Relaxed point defects in MgZnTe2 (P3m1)

Each is one defect in a periodic cell, named by the atoms that it adds and removes. Nearby atoms may have rearranged, and its site needn't be the most stable one. Unless it was free, the lattice is the bulk crystal's, which may come from another functional.

Li in place of one Mg atom (LiMg11Te24Zn12, charge +1), loosely relaxed in r2SCAN:
48
Lattice="8.8672 0 -7.3297 -4.4336 7.6792 -7.3297 4.4336 7.6792 7.3297" pbc="T T T"
Zn 2.183 6.459 -10.968
Te 6.623 3.989 -10.27
Te 4.472 7.722 -10.152
Zn 4.44 10.321 -10.178
Te 0.062 7.814 -10.051
Te 6.705 11.616 -9.975
Mg 6.702 3.651 -7.534
Mg 2.265 3.821 -7.318
Mg 4.538 7.546 -7.323
Mg 8.868 7.635 -7.294
Mg 0.043 7.705 -7.255
Li 8.817 14.455 -7.315
Mg 2.137 11.535 -7.152
Mg 6.562 11.491 -7.129
Te 4.503 2.555 -6.303
Te 6.74 6.182 -6.31
Te -2.118 6.358 -6.329
Te 2.262 6.389 -6.334
Te 4.35 10.118 -6.275
Te 8.86 10.206 -6.324
Te -0.113 10.25 -6.219
Te 6.497 14.038 -6.231
Zn 0.023 2.893 -3.822
Zn 4.473 2.636 -3.67
Zn -2.128 6.541 -3.741
Zn 2.285 6.545 -3.708
Zn 6.669 6.47 -3.664
Zn 8.859 10.338 -3.7
Zn 10.875 6.442 -3.561
Zn 0.037 10.3 -3.577
Zn 4.459 10.317 -3.613
Zn 2.339 14.185 -3.471
Te 2.284 3.995 -2.912
Te 0.059 7.749 -2.776
Te 4.469 7.746 -2.778
Te 6.669 11.591 -2.787
Te 6.622 3.949 -2.673
Te 8.8 7.798 -2.728
Te 2.229 11.604 -2.741
Mg 2.152 3.692 -0.157
Te 0 1.781 -0.122
Mg 4.328 7.558 0.028
Mg 8.758 7.653 0.106
Mg 2.266 11.491 0.073
Te 4.481 10.153 0.939
Te 2.136 6.227 1.111
Te 6.538 6.422 1.21
Te 4.438 8.08 4.656

Li in place of one Mg atom (LiMg11Te24Zn12, charge +3), loosely relaxed in r2SCAN:
48
Lattice="8.8672 0 -7.3297 -4.4336 7.6792 -7.3297 4.4336 7.6792 7.3297" pbc="T T T"
Zn 2.333 6.607 -10.785
Te 6.67 3.973 -10.245
Zn 4.441 10.367 -10.168
Te 4.574 7.78 -10.058
Te 0.083 7.794 -10.042
Te 6.724 11.689 -10.037
Te 7.94 1.062 -7.623
Mg 6.362 3.884 -7.525
Mg 8.785 7.757 -7.356
Mg 2.316 3.944 -7.334
Mg -0.065 7.631 -7.229
Mg 4.5 7.686 -7.217
Mg 2.115 11.526 -7.169
Mg 6.58 11.513 -7.235
Te -2.382 6.474 -6.405
Te 8.902 10.348 -6.362
Te 6.71 6.304 -6.265
Te 2.232 6.463 -6.273
Te 6.696 14.284 -6.281
Te 4.431 2.556 -6.19
Te -0.095 10.203 -6.179
Te 4.393 10.291 -6.208
Zn -2.121 6.518 -3.817
Zn 0.045 2.779 -3.678
Zn 8.879 10.348 -3.713
Zn 4.447 2.648 -3.55
Zn 2.266 6.515 -3.643
Zn 6.661 6.5 -3.622
Zn 10.912 6.546 -3.618
Zn 0.057 10.275 -3.549
Zn 4.509 10.307 -3.546
Zn 2.511 13.998 -3.528
Te 2.241 3.943 -2.758
Te 0.027 7.731 -2.808
Te 8.796 7.827 -2.751
Te 6.712 11.672 -2.837
Te 6.622 3.966 -2.668
Te 4.464 7.754 -2.748
Te 2.251 11.542 -2.623
Li 0.188 13.091 -0.888
Mg 2.526 4.091 -0.049
Mg 4.404 7.682 0.051
Mg 8.72 7.712 0.055
Mg 2.469 11.547 0.253
Te 2.119 6.498 1.09
Te 4.641 10.207 1.073
Te 6.575 6.399 1.207
Te 4.353 7.784 4.532

Li in place of one Mg atom (LiMg11Te24Zn12, charge +2, atomic moments summing to 0.6 μB), loosely relaxed in r2SCAN:
48
Lattice="8.8672 0 -7.3297 -4.4336 7.6792 -7.3297 4.4336 7.6792 7.3297" pbc="T T T"
Zn 2.26 6.553 -10.932
Te 6.634 4.012 -10.283
Te 4.504 7.772 -10.07
Zn 4.429 10.374 -10.094
Te 0.077 7.816 -10.043
Te 6.711 11.689 -9.932
Te 8.697 1.591 -7.516
Mg 6.643 3.673 -7.538
Mg 2.302 3.876 -7.351
Mg 8.862 7.668 -7.284
Mg -0.003 7.647 -7.227
Mg 4.541 7.587 -7.236
Mg 2.075 11.523 -7.143
Mg 6.55 11.566 -7.08
Te -2.279 6.411 -6.37
Te 4.483 2.579 -6.263
Te 6.751 6.195 -6.29
Te 2.247 6.406 -6.284
Te 8.871 10.269 -6.346
Te 6.733 14.258 -6.267
Te -0.153 10.209 -6.184
Te 4.345 10.198 -6.238
Zn 0.022 2.905 -3.826
Zn -2.154 6.57 -3.762
Zn 6.662 6.485 -3.65
Zn 2.254 6.554 -3.654
Zn 8.862 10.366 -3.718
Zn 4.452 2.652 -3.622
Zn 10.882 6.512 -3.581
Zn 4.446 10.33 -3.572
Zn 0.007 10.298 -3.543
Zn 2.402 14.144 -3.499
Te 2.242 3.98 -2.837
Te 0.025 7.753 -2.765
Te 4.46 7.759 -2.765
Te 6.67 11.651 -2.834
Te 8.791 7.838 -2.738
Te 2.2 11.61 -2.688
Te 6.598 3.972 -2.646
Li 0.011 13.53 -0.67
Mg 2.116 3.671 -0.074
Mg 4.374 7.549 0.034
Mg 8.811 7.695 0.087
Mg 2.367 11.496 0.145
Te 4.564 10.148 0.948
Te 2.148 6.252 1.105
Te 6.616 6.411 1.197
Te 4.411 8.01 4.586

Li in place of one Mg atom (LiMg23Te48Zn24, charge -1), relaxed in r2SCAN:
96
Lattice="0 0 14.6593 13.3008 7.6792 0 0 15.3585 0" pbc="T T T"
Mg 2.167 3.803 0.045
Mg 0 7.678 0.029
Mg 4.432 7.674 0.025
Mg 8.917 7.652 0.046
Mg 6.651 11.516 0.03
Mg 11.135 11.485 0.047
Mg 2.216 11.573 0.046
Mg 4.38 15.328 0.047
Mg 8.867 15.353 0.025
Mg 6.649 19.194 0.03
Mg 11.083 19.251 0.047
Te 0 2.48 1.013
Te 2.218 6.388 1.028
Te 6.654 6.403 1.028
Te -0.001 10.237 1.023
Te 4.426 10.235 1.029
Te 8.868 10.237 1.025
Te 2.154 14.109 1.019
Te 6.645 14.082 1.029
Te 11.082 14.069 1.03
Te 4.431 17.915 1.025
Te 8.873 17.913 1.029
Te 11.14 21.788 1.02
Zn 0.004 2.554 3.622
Zn 11.09 6.402 3.63
Zn 2.214 14.081 3.629
Zn 4.434 2.561 3.678
Zn 2.219 6.394 3.683
Zn 6.656 6.403 3.684
Zn 0.002 10.239 3.675
Zn 4.429 10.241 3.685
Zn 8.87 10.239 3.678
Zn 6.647 14.081 3.685
Zn 11.084 14.074 3.685
Zn 8.874 17.92 3.685
Te 2.218 3.838 4.537
Te 0.004 7.676 4.539
Te 4.437 7.68 4.542
Te 8.871 7.681 4.539
Te 2.219 11.518 4.538
Te 6.652 11.52 4.54
Te 11.088 11.519 4.536
Te 0.003 15.358 4.537
Te 4.438 15.361 4.538
Te 8.87 15.358 4.541
Te 6.656 19.2 4.539
Te 11.09 19.196 4.537
Mg 2.218 3.836 7.342
Mg 0.002 7.679 7.347
Mg 4.437 7.678 7.347
Mg 8.872 7.68 7.341
Mg 2.219 11.517 7.34
Mg 6.656 11.517 7.347
Mg 11.09 11.515 7.338
Mg 0.003 15.358 7.33
Mg 4.437 15.359 7.34
Mg 8.871 15.356 7.347
Mg 6.654 19.197 7.347
Mg 11.089 19.197 7.339
Te 2.223 14.075 8.349
Te 0.003 2.562 8.354
Te 2.22 6.399 8.362
Te 6.653 6.399 8.363
Te 0.003 10.237 8.367
Te 4.437 10.237 8.363
Te 8.871 10.239 8.367
Te 6.654 14.078 8.363
Te 11.086 14.076 8.364
Te 4.437 17.918 8.366
Te 8.871 17.916 8.363
Te 11.083 21.754 8.35
Zn 0.002 2.502 11.021
Zn 4.43 2.557 11.034
Zn 2.217 6.389 11.028
Zn 6.664 6.405 11.029
Zn 11.137 6.429 11.015
Zn 0.002 10.247 11.035
Zn 4.426 10.244 11.028
Zn 8.876 10.236 11.035
Zn 2.17 14.107 11.014
Zn 6.642 14.084 11.029
Zn 11.085 14.068 11.029
Zn 8.88 17.926 11.029
Te 2.214 3.835 11.879
Te 0.004 7.678 11.873
Te 4.438 7.679 11.872
Te 8.881 7.677 11.878
Te 2.221 11.528 11.878
Te 6.652 11.521 11.874
Te 11.097 11.514 11.879
Te 0.006 15.358 11.903
Te 4.428 15.355 11.879
Te 8.871 15.359 11.872
Te 6.655 19.199 11.875
Te 11.089 19.209 11.879
Li 13.296 23.022 14.655

Li in place of one Mg atom (LiMg23Te48Zn24, atomic moments summing to 0.6 μB), relaxed in r2SCAN:
96
Lattice="0 0 14.6593 13.3008 7.6792 0 0 15.3585 0" pbc="T T T"
Mg 2.178 3.808 0.027
Mg 6.655 3.841 0.015
Mg 8.924 7.648 0.029
Mg 4.432 7.679 0.012
Mg 6.65 11.516 0.014
Mg 11.125 11.479 0.025
Mg 2.197 11.571 0.024
Mg 4.384 15.341 0.028
Mg 8.864 15.355 0.013
Mg 13.299 15.357 0.015
Mg 11.082 19.259 0.032
Te 0.013 2.489 1.025
Te 4.441 2.563 1.021
Te 2.22 6.393 1.022
Te 6.661 6.411 1.02
Te 4.419 10.25 1.023
Te 8.871 10.235 1.021
Te 2.159 14.122 1.025
Te 6.643 14.08 1.024
Te 11.084 14.061 1.024
Te 8.88 17.917 1.022
Te 13.297 17.92 1.023
Te 11.162 21.799 1.016
Zn 0.01 2.557 3.637
Zn 2.22 14.084 3.638
Zn 11.093 21.759 3.623
Zn 2.221 6.395 3.672
Zn 6.659 6.403 3.669
Zn 0.003 10.24 3.671
Zn 4.435 10.243 3.674
Zn 8.873 10.236 3.669
Zn 6.651 14.08 3.675
Zn 11.088 14.075 3.677
Zn 4.439 17.919 3.669
Zn 8.877 17.919 3.671
Te 2.224 3.839 4.532
Te 0.003 7.677 4.533
Te 4.437 7.681 4.53
Te 8.872 7.678 4.531
Te 2.219 11.519 4.533
Te 6.654 11.518 4.532
Te 11.085 11.517 4.532
Te 0.002 15.357 4.536
Te 4.439 15.36 4.533
Te 8.87 15.355 4.533
Te 6.658 19.199 4.527
Te 11.088 19.197 4.531
Mg 2.216 3.832 7.337
Mg 4.431 7.672 7.339
Mg 8.861 7.675 7.337
Mg 2.21 11.51 7.339
Mg 6.647 11.515 7.343
Mg 11.076 11.513 7.337
Mg 4.43 15.357 7.336
Mg 8.862 15.356 7.342
Mg 13.298 15.352 7.343
Mg 6.646 19.192 7.338
Mg 11.081 19.188 7.336
Mg 13.294 23.031 7.336
Te 13.297 10.241 8.342
Te 2.22 14.071 8.342
Te 11.075 21.749 8.343
Te 2.216 6.394 8.358
Te 6.647 6.393 8.36
Te 4.431 10.232 8.358
Te 8.863 10.235 8.364
Te 6.648 14.075 8.359
Te 11.079 14.075 8.357
Te 4.432 17.914 8.363
Te 8.863 17.914 8.36
Te 13.298 17.91 8.365
Zn 0.006 2.506 10.998
Zn 2.218 6.39 11.019
Zn 6.661 6.404 11.021
Zn 0.001 10.246 11.028
Zn 4.428 10.245 11.019
Zn 8.877 10.235 11.027
Zn 2.175 14.107 10.999
Zn 6.644 14.083 11.02
Zn 11.087 14.068 11.019
Zn 4.432 17.915 11.026
Zn 8.879 17.923 11.022
Zn 11.136 21.785 11
Te 2.211 3.833 11.869
Te 0.001 7.678 11.867
Te 4.434 7.681 11.865
Te 8.88 7.673 11.871
Te 2.218 11.53 11.872
Te 6.652 11.518 11.866
Te 11.097 11.511 11.871
Te 0.002 15.357 11.886
Te 4.425 15.353 11.872
Te 8.869 15.354 11.867
Te 6.655 19.198 11.866
Te 11.087 19.211 11.873
Li 13.296 7.685 14.614

One Te vacancy (Mg12Te23Zn12, charge +2), relaxed in r2SCAN:
47
Lattice="8.8672 0 -7.3297 -4.4336 7.6792 -7.3297 4.4336 7.6792 7.3297" pbc="T T T"
Mg 4.425 7.665 -14.538
Te 6.685 3.753 -10.127
Te -0.079 7.709 -10.137
Te 6.734 11.595 -10.138
Mg 6.661 11.517 -7.351
Mg 6.635 3.807 -7.335
Mg -0.024 7.676 -7.345
Te 4.434 2.538 -6.341
Te 8.866 2.568 -6.281
Te 2.128 6.329 -6.319
Te -2.209 6.361 -6.287
Te 6.724 6.359 -6.339
Te -0.033 10.216 -6.345
Te 4.411 10.329 -6.338
Te 8.856 10.253 -6.34
Te 6.601 14.071 -6.311
Mg 4.419 7.675 -6.035
Zn 8.881 3.303 -3.818
Zn -1.581 6.045 -3.816
Zn 6.034 13.728 -3.833
Zn 4.433 2.578 -3.727
Zn 2.192 6.327 -3.663
Zn 6.739 6.426 -3.683
Zn 8.88 10.241 -3.727
Zn 0.03 10.267 -3.734
Zn 4.395 10.319 -3.684
Te 4.442 7.693 -2.929
Te 2.237 3.81 -2.804
Te 6.594 3.9 -2.783
Te 0.079 7.731 -2.779
Te 8.894 7.718 -2.815
Te 2.196 11.538 -2.811
Te 6.654 11.457 -2.782
Mg 4.415 7.666 -0.058
Mg 2.207 3.859 -0.005
Mg 6.587 3.864 0.022
Mg 0.044 7.696 0.028
Mg 8.81 7.663 -0.019
Mg 2.229 11.482 -0.01
Mg 6.627 11.452 0.027
Te 2.236 6.401 1.037
Te 6.602 6.41 1.029
Te 4.414 10.187 1.032
Zn 6.569 6.412 3.678
Zn 2.265 6.49 3.687
Zn 4.493 10.172 3.682
Te 4.443 7.689 4.627

One Te vacancy (Mg12Te23Zn12, charge -2), relaxed in r2SCAN:
47
Lattice="8.8672 0 -7.3297 -4.4336 7.6792 -7.3297 4.4336 7.6792 7.3297" pbc="T T T"
Zn 5.716 6.041 -11.124
Zn 3.296 6.174 -11.082
Te 6.666 3.728 -10.052
Te 0.135 7.694 -10.116
Zn 4.303 9.618 -10.11
Te 6.659 11.491 -10.082
Mg 4.372 7.963 -7.872
Mg 2.242 3.911 -7.32
Mg 0.002 7.718 -7.335
Mg 6.698 11.585 -7.301
Mg 6.718 3.818 -7.207
Te 6.51 6.509 -6.495
Te 2.329 6.523 -6.421
Te 4.413 2.581 -6.261
Te -2.235 6.423 -6.314
Te -0.012 10.286 -6.293
Te 4.427 10.323 -6.317
Te 6.693 14.137 -6.266
Te 8.881 10.222 -6.245
Te 8.852 2.51 -6.045
Zn 6.566 6.424 -3.788
Zn 0.018 2.564 -3.656
Zn 2.171 6.525 -3.698
Zn 4.435 10.306 -3.669
Zn 4.394 2.556 -3.552
Zn 8.898 10.116 -3.552
Zn 0.004 10.232 -3.598
Zn 2.336 14.176 -3.58
Te -0.074 7.685 -2.865
Te 2.173 3.917 -2.797
Te 6.587 3.913 -2.822
Te 8.853 7.558 -2.805
Te 4.426 7.755 -2.825
Te 6.696 11.468 -2.791
Te 2.237 11.578 -2.807
Mg -0.013 7.694 -0.08
Mg 0.003 0.094 -0.023
Mg 6.614 3.915 -0.029
Mg 4.416 7.706 -0.004
Mg 8.874 7.698 0.034
Mg 2.184 11.553 -0.004
Mg 2.102 3.777 0.057
Te 2.189 6.395 1.005
Te 4.432 10.288 1.006
Te 6.639 6.456 1.056
Zn 2.25 6.312 3.686
Te 4.463 7.675 4.497

One Te vacancy (Mg12Te23Zn12, charge -1, atomic moments summing to 0.4 μB), relaxed in r2SCAN:
47
Lattice="8.8672 0 -7.3297 -4.4336 7.6792 -7.3297 4.4336 7.6792 7.3297" pbc="T T T"
Zn 6.264 6.24 -10.932
Zn 3.741 6.275 -10.834
Te 6.672 3.694 -10.051
Te 0.006 7.684 -10.118
Te 6.666 11.561 -10.049
Mg 4.346 7.761 -7.867
Mg -0.063 7.689 -7.368
Mg 8.794 7.665 -7.372
Mg 8.848 15.323 -7.314
Mg 6.656 3.812 -7.232
Mg 6.69 11.62 -7.2
Te 2.247 6.467 -6.426
Te 6.488 6.461 -6.434
Te 4.443 10.206 -6.406
Te 4.398 2.554 -6.268
Te -2.232 6.361 -6.287
Te 8.875 10.194 -6.258
Te -0.024 10.251 -6.298
Te 8.867 2.515 -6.15
Te 6.746 14.121 -6.044
Zn 11.06 6.413 -3.652
Zn 2.093 6.456 -3.744
Zn 6.516 6.465 -3.736
Zn 4.462 10.302 -3.729
Zn 0.016 2.532 -3.634
Zn 4.32 2.496 -3.594
Zn 8.866 10.129 -3.559
Zn -0.037 10.209 -3.639
Zn 2.254 14.138 -3.595
Zn 8.801 2.726 -3.47
Te -0.222 7.63 -2.859
Te 2.159 3.91 -2.796
Te 6.521 3.921 -2.8
Te 4.329 7.756 -2.835
Te 2.207 11.511 -2.828
Te 6.731 11.551 -2.817
Te 8.814 7.575 -2.749
Mg 2.163 3.828 0.031
Mg 6.639 3.868 0.019
Mg 4.424 7.684 -0.012
Mg 2.199 11.494 -0.005
Mg 6.65 11.533 -0.026
Mg 8.949 7.637 0.123
Te 2.17 6.411 1.011
Te 6.642 6.418 1.047
Te 4.436 10.242 1.028
Te 4.417 7.66 4.538

One Te vacancy (Mg12Te23Zn12, charge -3, atomic moments summing to 0.5 μB), relaxed in r2SCAN:
47
Lattice="8.8672 0 -7.3297 -4.4336 7.6792 -7.3297 4.4336 7.6792 7.3297" pbc="T T T"
Zn 5.843 6.395 -10.858
Zn 3.294 6.52 -10.586
Zn 4.409 9.626 -10.217
Te 6.655 3.742 -10.067
Te 0.05 7.718 -10.114
Te 6.705 11.552 -10.061
Mg 4.311 7.828 -8.133
Mg 8.854 0.044 -7.318
Mg -0.055 7.681 -7.333
Mg 6.72 3.784 -7.242
Mg 6.689 11.623 -7.25
Te 6.48 6.483 -6.538
Te 2.292 6.483 -6.449
Te 4.433 10.206 -6.4
Te 4.403 2.56 -6.283
Te -2.254 6.397 -6.271
Te 8.884 10.198 -6.273
Te -0.002 10.272 -6.298
Te 8.872 2.505 -6.063
Te 6.73 14.131 -6.094
Zn 6.551 6.398 -3.818
Zn 2.158 6.495 -3.743
Zn 4.476 10.276 -3.732
Zn -0.018 2.568 -3.64
Zn 4.372 2.567 -3.577
Zn 8.903 10.133 -3.567
Zn 0.016 10.258 -3.594
Zn 2.293 14.17 -3.592
Te -0.075 7.687 -2.877
Te 4.408 7.721 -2.851
Te 2.156 3.913 -2.803
Te 6.577 3.903 -2.849
Te 8.846 7.562 -2.81
Te 6.7 11.452 -2.826
Te 2.27 11.561 -2.823
Mg 6.641 3.877 -0.054
Mg -0.04 7.671 -0.093
Mg 2.119 3.768 0.045
Mg 4.426 7.679 -0.034
Mg 6.652 11.546 -0.044
Mg 2.189 11.557 -0.008
Mg 8.959 7.648 0.059
Te 2.188 6.388 0.988
Te 6.656 6.432 1.032
Te 4.422 10.251 1.003
Zn 2.245 6.352 3.679
Te 4.437 7.689 4.518

One Mg vacancy (Mg11Te24Zn12, charge -2), loosely relaxed in r2SCAN:
47
Lattice="8.8672 0 -7.3297 -4.4336 7.6792 -7.3297 4.4336 7.6792 7.3297" pbc="T T T"
Te 6.678 3.846 -10.118
Te 0.001 7.675 -10.119
Te 4.442 7.683 -10.109
Te 6.656 11.538 -10.114
Mg 6.751 3.762 -7.274
Mg -0.122 7.615 -7.275
Mg 4.424 7.667 -7.336
Mg 8.855 7.673 -7.313
Mg 2.208 11.509 -7.321
Mg 6.646 11.628 -7.27
Te 8.861 2.344 -6.354
Te -2.4 6.488 -6.351
Te 6.813 14.164 -6.354
Te 4.431 2.553 -6.305
Te 2.188 6.4 -6.305
Te 6.637 6.365 -6.298
Te -0.005 10.227 -6.299
Te 4.44 10.237 -6.301
Te 8.86 10.234 -6.3
Zn 8.91 2.566 -3.772
Zn -2.215 6.389 -3.769
Zn 6.649 14.104 -3.77
Zn 4.439 2.556 -3.641
Zn 2.215 6.387 -3.641
Zn 6.686 6.407 -3.635
Zn 8.899 10.245 -3.633
Zn 0.009 10.261 -3.631
Zn 4.436 10.267 -3.635
Te 2.214 3.832 -2.785
Te 6.676 3.838 -2.804
Te 0.002 7.68 -2.795
Te 4.442 7.683 -2.799
Te 8.897 7.677 -2.78
Te 2.225 11.545 -2.781
Te 6.663 11.535 -2.802
Mg 4.419 7.666 0.02
Mg 6.646 11.508 0.011
Mg 2.109 3.76 0.065
Mg 8.965 7.614 0.07
Mg 2.202 11.632 0.067
Te 2.201 6.363 1.019
Te 6.657 6.399 1.018
Te 4.408 10.239 1.01
Zn 2.333 6.453 3.697
Zn 6.573 6.475 3.695
Zn 4.437 10.134 3.687
Te 4.446 7.689 4.658

One Mg vacancy (Mg11Te24Zn12, charge -1, atomic moments summing to 0.6 μB), relaxed in r2SCAN:
47
Lattice="8.8672 0 -7.3297 -4.4336 7.6792 -7.3297 4.4336 7.6792 7.3297" pbc="T T T"
Zn 2.264 6.446 -10.986
Te 6.678 3.834 -10.112
Te -0.006 7.667 -10.132
Te 4.463 7.699 -10.065
Te 6.643 11.538 -10.142
Mg 6.731 3.793 -7.277
Mg 2.211 3.851 -7.317
Mg -0.167 7.632 -7.297
Mg 4.421 7.698 -7.279
Mg 2.205 11.508 -7.323
Mg 6.733 11.6 -7.323
Te 8.805 2.299 -6.346
Te 4.429 2.584 -6.285
Te 2.145 6.427 -6.305
Te 6.646 6.38 -6.289
Te -2.475 6.451 -6.335
Te -0.023 10.221 -6.303
Te 8.882 10.209 -6.293
Te 4.477 10.3 -6.302
Te 6.872 14.182 -6.287
Zn 8.87 2.564 -3.759
Zn -2.231 6.363 -3.74
Zn 4.422 2.563 -3.621
Zn 2.205 6.388 -3.642
Zn 6.678 6.406 -3.632
Zn 8.903 10.244 -3.627
Zn -0.001 10.251 -3.639
Zn 4.429 10.273 -3.638
Te 2.194 3.828 -2.788
Te 6.66 3.838 -2.798
Te -0.02 7.671 -2.811
Te 4.437 7.69 -2.809
Te 8.907 7.676 -2.795
Te 2.212 11.537 -2.792
Te 6.666 11.541 -2.806
Mg 2.095 3.722 0.042
Mg 0.004 7.655 0.004
Mg 4.454 7.653 0.01
Mg 9.005 7.705 0.022
Mg 2.21 11.589 0.048
Te 2.22 6.329 0.998
Te 6.732 6.406 1.001
Te 4.418 10.23 1.005
Zn 2.328 6.449 3.665
Zn 6.569 6.453 3.673
Zn 4.429 10.131 3.677
Te 4.446 7.675 4.644

One Zn vacancy (Mg12Te24Zn11, charge -2), relaxed in r2SCAN:
47
Lattice="8.8672 0 -7.3297 -4.4336 7.6792 -7.3297 4.4336 7.6792 7.3297" pbc="T T T"
Zn 2.32 6.415 -10.934
Zn 6.567 6.416 -10.935
Te 6.654 3.828 -10.132
Te 0.035 7.71 -10.131
Te 4.439 7.713 -10.143
Te 6.65 11.521 -10.133
Mg 4.43 7.642 -7.399
Mg 6.66 11.534 -7.389
Mg 8.845 0.106 -7.307
Mg 6.729 3.785 -7.304
Mg 8.844 7.645 -7.314
Mg -0.031 7.693 -7.315
Te 4.427 2.563 -6.303
Te -2.252 6.397 -6.3
Te 2.196 6.399 -6.299
Te 6.619 6.378 -6.287
Te 4.42 10.23 -6.344
Te 8.853 10.218 -6.291
Te -0.016 10.253 -6.289
Te 6.656 14.067 -6.286
Te 8.848 2.555 -6.194
Zn 4.447 10.248 -3.696
Zn 0.005 2.574 -3.641
Zn 4.482 2.658 -3.607
Zn 6.608 6.318 -3.602
Zn 2.189 6.419 -3.631
Zn 8.88 10.211 -3.623
Zn -0.036 10.333 -3.605
Zn 2.256 14.112 -3.626
Te 6.675 3.829 -2.814
Te 2.199 3.859 -2.797
Te -0.021 7.705 -2.8
Te 4.413 7.706 -2.806
Te 8.867 7.65 -2.799
Te 2.259 11.536 -2.805
Te 6.652 11.497 -2.805
Mg 6.609 3.839 -0.071
Mg 2.112 3.775 0.034
Mg 4.415 7.658 0.005
Mg 8.88 7.675 0.013
Mg 2.195 11.524 0.006
Mg 6.652 11.514 0.002
Te 2.21 6.379 1.038
Te 6.648 6.396 1.033
Te 4.423 10.233 1.015
Zn 2.27 6.331 3.734
Te 4.465 7.705 4.525

One Zn vacancy (Mg12Te24Zn11, charge -1, atomic moments summing to 0.6 μB), relaxed in r2SCAN:
47
Lattice="8.8672 0 -7.3297 -4.4336 7.6792 -7.3297 4.4336 7.6792 7.3297" pbc="T T T"
Zn 2.278 6.416 -10.977
Zn 6.589 6.398 -10.939
Te 4.439 7.688 -10.153
Te 6.656 3.823 -10.119
Te 0.024 7.697 -10.124
Te 6.697 11.543 -10.111
Mg 4.437 7.654 -7.385
Mg 8.865 0.104 -7.296
Mg 2.22 3.839 -7.328
Mg 6.734 3.79 -7.288
Mg -0.021 7.677 -7.312
Mg 8.846 7.654 -7.314
Mg 6.656 11.527 -7.346
Te 4.43 2.566 -6.303
Te -2.241 6.396 -6.292
Te 2.209 6.398 -6.301
Te 6.624 6.382 -6.293
Te -0.008 10.245 -6.312
Te 4.414 10.231 -6.337
Te 8.861 10.222 -6.294
Te 6.655 14.08 -6.312
Te 8.851 2.55 -6.131
Zn 4.431 10.25 -3.692
Zn -0.002 2.563 -3.65
Zn 4.465 2.619 -3.625
Zn 6.6 6.345 -3.614
Zn 2.191 6.412 -3.636
Zn 11.104 6.368 -3.616
Zn 8.873 10.218 -3.631
Zn -0.015 10.285 -3.645
Zn 2.245 14.104 -3.64
Te 2.206 3.845 -2.782
Te 6.658 3.846 -2.823
Te -0.017 7.695 -2.8
Te 4.409 7.708 -2.806
Te 8.856 7.662 -2.798
Te 2.237 11.54 -2.803
Te 6.645 11.52 -2.809
Mg 6.625 3.854 -0.064
Mg 2.122 3.781 0.049
Mg 4.42 7.664 0.003
Mg 8.871 7.685 0.01
Mg 2.2 11.526 0.01
Te 2.208 6.382 1.036
Te 6.648 6.4 1.03
Te 4.425 10.234 1.019
Te 4.459 7.691 4.535

One interstitial Te atom (Mg12Te25Zn12, charge -2), loosely relaxed in r2SCAN:
49
Lattice="8.8672 0 -7.3297 -4.4336 7.6792 -7.3297 4.4336 7.6792 7.3297" pbc="T T T"
Zn 6.517 6.649 -10.802
Zn 4.256 9.658 -10.829
Te 3.748 7.089 -10.335
Te 7.038 12.076 -10.298
Te 6.693 3.987 -10.075
Te -0.149 7.641 -10.114
Te 6.34 8.921 -9.304
Mg 4.493 7.655 -7.6
Mg 6.633 11.331 -7.629
Mg 2.25 3.839 -7.358
Mg 6.724 3.8 -7.254
Mg 0.021 7.638 -7.272
Mg 2.234 11.494 -7.299
Mg 8.752 15.311 -7.241
Te 6.451 13.899 -6.516
Te 2.326 6.384 -6.368
Te 4.451 2.526 -6.284
Te 6.699 6.374 -6.311
Te 0.008 10.233 -6.322
Te 4.399 10.171 -6.274
Te 8.885 10.332 -6.287
Te 8.899 2.492 -6.157
Te -2.249 6.479 -6.19
Zn 6.093 13.725 -3.927
Zn 6.881 6.321 -3.699
Zn 2.552 6.353 -3.719
Zn 4.391 10.101 -3.666
Zn 4.485 2.521 -3.6
Zn 0.09 2.779 -3.602
Zn 0.097 10.325 -3.619
Zn 8.905 10.345 -3.647
Te 0.48 7.663 -2.978
Te 6.763 3.743 -2.776
Te 4.685 7.583 -2.804
Te 8.955 7.783 -2.846
Te 6.549 11.335 -2.816
Te 2.317 11.572 -2.754
Te 2.349 3.884 -2.726
Mg -0.123 7.85 -0.241
Mg 8.753 7.673 -0.059
Mg 4.394 7.74 -0.031
Mg 2.208 3.904 0.143
Mg 2.229 11.618 0.056
Te 2.12 6.564 0.906
Te 6.552 6.397 1.046
Te 4.457 10.302 1.059
Zn 2.392 6.786 3.537
Zn 6.521 6.454 3.721
Te 4.492 7.963 4.599

One interstitial Te atom (Mg12Te25Zn12, charge -1, atomic moments summing to 0.6 μB), loosely relaxed in r2SCAN:
49
Lattice="8.8672 0 -7.3297 -4.4336 7.6792 -7.3297 4.4336 7.6792 7.3297" pbc="T T T"
Zn 4.104 9.885 -11.067
Zn 6.644 6.465 -10.975
Te 6.684 3.887 -10.151
Te 4.136 7.297 -10.22
Te -0.051 7.654 -10.078
Te 6.333 9.814 -9.78
Mg 4.458 7.678 -7.468
Mg 8.716 15.144 -7.469
Mg 6.615 3.783 -7.351
Mg 6.568 11.399 -7.41
Mg -0.018 7.648 -7.252
Mg 2.162 11.454 -7.293
Te 8.761 2.385 -6.355
Te 6.645 6.358 -6.359
Te 4.387 2.518 -6.296
Te -2.288 6.401 -6.318
Te 2.261 6.374 -6.343
Te 4.357 10.156 -6.269
Te 8.851 10.2 -6.31
Te 6.482 13.957 -6.287
Te -0.072 10.223 -6.223
Zn 0.095 2.823 -3.73
Zn 2.373 6.329 -3.692
Zn 6.727 6.354 -3.704
Zn 8.946 10.236 -3.682
Zn 6.367 13.823 -3.68
Zn 4.432 2.522 -3.636
Zn 4.513 10.096 -3.648
Zn 0.024 10.255 -3.56
Zn 2.2 14.077 -3.641
Te 0.194 7.53 -2.878
Te 6.631 3.788 -2.797
Te 4.532 7.586 -2.783
Te 8.891 7.699 -2.809
Te 6.67 11.341 -2.806
Te 2.422 11.464 -2.846
Te 2.314 3.873 -2.745
Te -1.006 12.555 -2.33
Mg -0.024 7.671 -0.089
Mg 2.139 11.541 -0.069
Mg 8.795 7.642 -0.002
Mg 4.383 7.669 0.025
Mg 6.626 11.497 -0.021
Mg 2.119 3.772 0.088
Te 2.161 6.375 1.026
Te 6.581 6.355 1.021
Te 4.379 10.275 0.969
Zn 2.334 6.76 3.621
Te 4.587 8.03 4.436
